Relaxed point defects in NaAu3Ge (Pa-3)

Each is one defect in a periodic cell, named by the atoms that it adds and removes. Nearby atoms may have rearranged, and its site needn't be the most stable one. Unless it was free, the lattice is the bulk crystal's, which may come from another functional.

One Na vacancy (Au48Ge16Na15), relaxed in r2SCAN:
79
Lattice="9.0898 9.0898 0 9.0898 0 9.0898 -18.1796 -18.1796 -18.1796" pbc="T T T"
Au -12.446 -14.459 -15.725
Ge -8.072 -10.123 -14.678
Na -10.031 -12.725 -14.492
Au -7.042 -7.847 -14.471
Au -11.568 -14.871 -12.775
Na -5.485 -9.981 -12.696
Au -8.295 -11.174 -12.378
Au -5.401 -6.677 -12.37
Au -7.892 -8.267 -11.492
Au -10.351 -12.799 -11.172
Au -3.334 -8.265 -11.133
Au -9.938 -15.74 -10.28
Au -3.71 -11.167 -10.283
Ge -8.075 -12.581 -10.105
Ge -5.631 -8.039 -10.096
Na -3.67 -5.444 -9.954
Au -7.058 -14.881 -9.854
Au -6.676 -10.328 -9.876
Na -5.482 -12.737 -8.153
Au -2.508 -7.832 -8.204
Au -2.118 -3.329 -8.218
Ge -3.52 -10.136 -7.991
Ge -1.067 -5.63 -7.996
Au -5.416 -6.972 -7.811
Au 0.788 -2.445 -7.816
Au -5.816 -9.924 -6.951
Au 1.208 -5.422 -6.965
Au -1.266 -9.903 -6.609
Au -3.336 -5.363 -6.603
Au -3.762 -11.532 -5.738
Au -0.84 -7.023 -5.749
Ge 3.463 -5.593 -5.551
Ge 1.016 -1.048 -5.554
Na -3.682 -8.185 -5.393
Na -0.926 -3.648 -5.407
Au 2.381 -3.321 -5.325
Au 2.083 1.237 -5.339
Au -2.157 -10.318 -3.666
Au -2.442 -5.763 -3.683
Na 0.862 -5.448 -3.606
Na 3.611 -0.906 -3.592
Ge 5.558 -3.497 -3.455
Ge -1.091 -8.04 -3.449
Au 0.79 -2.085 -3.258
Au 3.693 2.444 -3.26
Au 3.275 -3.726 -2.4
Au 1.223 0.844 -2.432
Au -1.269 -3.676 -2.035
Au 5.727 0.83 -2.042
Au -0.862 -6.64 -1.196
Au 5.349 -2.123 -1.186
Ge 1.024 -3.486 -1.005
Ge 3.426 1.052 -0.991
Na 8.156 -0.901 -0.859
Au 2.064 -5.781 -0.793
Au 2.404 -1.23 -0.77
Na 5.406 3.64 -0.849
Na 3.621 -3.648 0.947
Na 9.952 0.898 0.939
Au 6.612 1.231 0.863
Au 6.969 5.79 0.867
Ge 5.565 -1.057 1.091
Ge 8.008 3.494 1.092
Au 3.632 2.082 1.285
Au 9.9 6.616 1.3
Au 3.264 -0.806 2.107
Au 10.292 3.71 2.16
Au 7.817 -0.828 2.49
Au 8.221 2.098 3.35
Au 5.329 -2.407 3.368
Ge 12.561 3.505 3.547
Na 5.408 0.895 3.683
Au 11.5 5.788 3.768
Au 6.978 -1.234 5.456
Na 9.961 3.655 5.483
Ge 8.009 1.058 5.646
Ge 14.653 5.598 5.64
Au 12.381 5.365 6.724
Na 17.436 8.38 8.422

One Au vacancy (Au47Ge16Na16), relaxed in r2SCAN:
79
Lattice="9.0898 9.0898 0 9.0898 0 9.0898 -18.1796 -18.1796 -18.1796" pbc="T T T"
Na -17.278 -17.303 -17.281
Au -12.416 -14.459 -15.742
Ge -8.046 -10.142 -14.686
Na -10 -12.745 -14.539
Au -6.973 -7.874 -14.42
Au -11.514 -14.848 -12.759
Na -5.474 -10.012 -12.704
Ge -12.562 -12.567 -12.568
Au -8.29 -11.267 -12.431
Au -5.374 -6.626 -12.387
Au -7.857 -8.266 -11.519
Au -3.352 -8.299 -11.201
Au -10.303 -12.794 -11.096
Au -9.91 -15.788 -10.32
Au -3.748 -11.221 -10.322
Ge -7.991 -12.511 -10.081
Ge -5.629 -8.062 -10.127
Na -3.654 -5.481 -9.982
Au -6.982 -14.825 -9.883
Na -0.867 -0.915 -9.946
Au -6.736 -10.337 -9.798
Au -2.18 -3.345 -8.3
Na -5.542 -12.704 -8.164
Au -2.443 -7.849 -8.244
Ge -1.02 -5.576 -8.064
Ge -3.511 -10.136 -8.047
Au -5.378 -6.992 -7.85
Au -5.825 -9.933 -7.007
Au 1.253 -5.453 -6.978
Au -1.239 -9.929 -6.659
Au -3.296 -5.408 -6.634
Au -3.732 -11.528 -5.778
Au -0.848 -7.006 -5.781
Ge 1.045 -1.075 -5.695
Ge -5.599 -5.608 -5.605
Ge 3.485 -5.579 -5.589
Na -0.842 -3.634 -5.539
Na -3.656 -8.213 -5.433
Au 2.397 -3.296 -5.394
Au 2.073 1.217 -5.318
Au -2.091 -10.331 -3.708
Au -2.434 -5.776 -3.723
Na 0.891 -5.443 -3.651
Na 3.629 -0.915 -3.66
Ge -1.052 -8.041 -3.485
Ge -3.476 -3.488 -3.497
Au 0.809 -2.066 -3.347
Au 3.725 2.443 -3.312
Au 1.228 0.807 -2.47
Au 3.329 -3.73 -2.426
Au -1.212 -3.726 -2.121
Au 5.769 0.817 -2.103
Au -0.843 -6.645 -1.237
Au 5.355 -2.054 -1.247
Ge 1.067 -3.481 -1.068
Ge 3.478 1.075 -1.061
Na 5.429 3.664 -0.889
Au 2.105 -5.775 -0.817
Au 2.446 -1.226 -0.839
Au 6.648 1.246 0.844
Au 6.981 5.793 0.832
Na 3.65 -3.645 0.897
Na 9.968 0.928 0.928
Ge 8.028 3.508 1.047
Ge 5.599 -1.045 1.054
Au 3.72 2.086 1.239
Au 9.925 6.656 1.225
Au 3.312 -0.824 2.109
Au 10.328 3.724 2.089
Au 7.895 -0.887 2.356
Au 5.393 -2.444 3.305
Au 8.259 2.157 3.327
Na 5.455 0.892 3.66
Au 11.546 5.775 3.703
Au 6.997 -1.242 5.382
Na 9.983 3.656 5.476
Ge 8.021 1.052 5.586
Au 12.388 5.344 6.591
Na 17.269 8.183 8.191

One Ge vacancy (Au48Ge15Na16), relaxed in r2SCAN:
79
Lattice="9.0898 9.0898 0 9.0898 0 9.0898 -18.1796 -18.1796 -18.1796" pbc="T T T"
Au -12.279 -14.404 -15.871
Ge -7.96 -10.001 -14.654
Na -9.952 -12.682 -14.531
Au -6.894 -7.67 -14.461
Au -11.475 -14.893 -12.813
Ge -12.653 -12.672 -12.663
Na -5.403 -9.935 -12.707
Au -8.226 -11.118 -12.397
Au -5.413 -6.694 -12.221
Au -7.869 -8.299 -11.494
Au -10.33 -12.764 -11.274
Au -3.268 -8.232 -11.115
Au -9.876 -15.713 -10.269
Au -3.711 -11.176 -10.286
Ge -8.065 -12.56 -10.165
Ge -5.583 -8.071 -10.057
Na -3.596 -5.419 -9.959
Au -7.009 -14.846 -9.94
Au -6.642 -10.344 -9.866
Na -8.158 -17.227 -8.162
Au -2.417 -7.828 -8.238
Au -2.095 -3.278 -8.231
Na 0.924 0.883 -8.157
Na -5.487 -12.714 -8.11
Ge -3.451 -10.126 -8.001
Ge -0.98 -5.535 -7.979
Au -5.343 -6.937 -7.821
Au 0.817 -2.491 -7.813
Au -5.771 -9.915 -6.959
Au 1.306 -5.308 -6.875
Au -1.188 -9.865 -6.602
Au -3.283 -5.341 -6.601
Au -3.73 -11.602 -5.834
Au -0.831 -6.977 -5.766
Ge 1.108 -1.169 -5.607
Na -3.658 -8.173 -5.428
Na -0.906 -3.603 -5.403
Au 3.617 -5.074 -5.318
Au 2.104 1.191 -5.326
Au -2.202 -10.322 -3.741
Au -2.429 -5.758 -3.692
Na 3.65 -0.971 -3.67
Na 0.925 -5.422 -3.643
Ge -1.077 -8.055 -3.482
Au 0.92 -2.181 -3.356
Au 3.739 2.453 -3.285
Au 3.305 -3.799 -2.433
Au 1.283 0.857 -2.424
Au -1.202 -3.677 -2.106
Au 5.782 0.849 -2.061
Au -0.79 -6.648 -1.237
Au 5.351 -2.155 -1.236
Ge 1.086 -3.444 -1.033
Na -0.849 -0.861 -0.921
Na 8.174 -0.9 -0.895
Ge 3.529 1.118 -0.949
Na 5.469 3.707 -0.881
Au 2.492 -1.195 -0.819
Au 2.041 -5.775 -0.731
Au 6.663 1.251 0.813
Au 7.125 5.855 0.772
Na 3.653 -3.624 0.931
Ge 5.617 -1.041 1.045
Ge 8.105 3.515 1.029
Au 3.699 2.3 1.318
Au 9.955 6.724 1.258
Au 3.336 -0.755 2.11
Au 10.353 3.741 2.157
Au 7.889 -0.744 2.483
Au 5.371 -2.416 3.321
Au 8.329 2.069 3.311
Ge 12.59 3.51 3.525
Na 5.407 1.043 3.644
Au 11.555 5.828 3.743
Au 6.948 -1.181 5.369
Na 10.004 3.662 5.436
Ge 8.084 1.052 5.626
Ge 14.701 5.628 5.622
Au 12.408 5.401 6.654

One interstitial H atom (Au24Ge8HNa8), relaxed in r2SCAN with the lattice free:
41
Lattice="9.1401 -0.0307 0.0097 -0.0307 9.1114 0.0145 0.0098 0.0144 9.092" pbc="T T T"
Au 6.699 1.211 0.85
Na 0.892 0.932 0.933
Na 3.649 5.462 0.908
Au 7.038 5.769 0.876
Ge 8.07 3.468 1.074
Ge 5.624 8.042 1.056
Au 3.728 2.108 1.228
Au 0.827 6.649 1.257
Au 1.22 3.735 2.118
Au 3.322 8.268 2.114
Au 5.794 3.707 2.439
Au 7.887 8.244 2.471
Au 8.316 2.067 3.318
Au 5.407 6.682 3.312
Ge 3.492 3.49 3.465
Ge 1.047 8.047 3.506
Na 5.472 0.894 3.654
Au 2.14 1.216 3.73
Na 8.223 5.429 3.666
Au 2.443 5.786 3.721
Au 6.723 3.28 5.379
Na 0.877 3.658 5.44
Au 6.977 7.855 5.423
Ge 5.628 5.531 5.539
Na 3.635 8.196 5.482
Ge 8.077 1.02 5.611
Au 3.7 2.479 5.78
Au 0.803 6.971 5.78
Au 1.23 0.867 6.639
Au 3.323 5.295 6.589
Au 5.784 0.859 6.976
Au 7.856 5.392 7.014
H 3.706 6.844 7.674
Au 8.292 2.439 7.868
Au 5.514 6.926 7.855
Ge 3.49 1.092 8.031
Ge 1.003 5.606 8.043
Na 5.488 3.635 8.212
Na 8.238 8.228 8.223
Au 2.108 3.35 8.285
Au 2.3 7.951 8.314
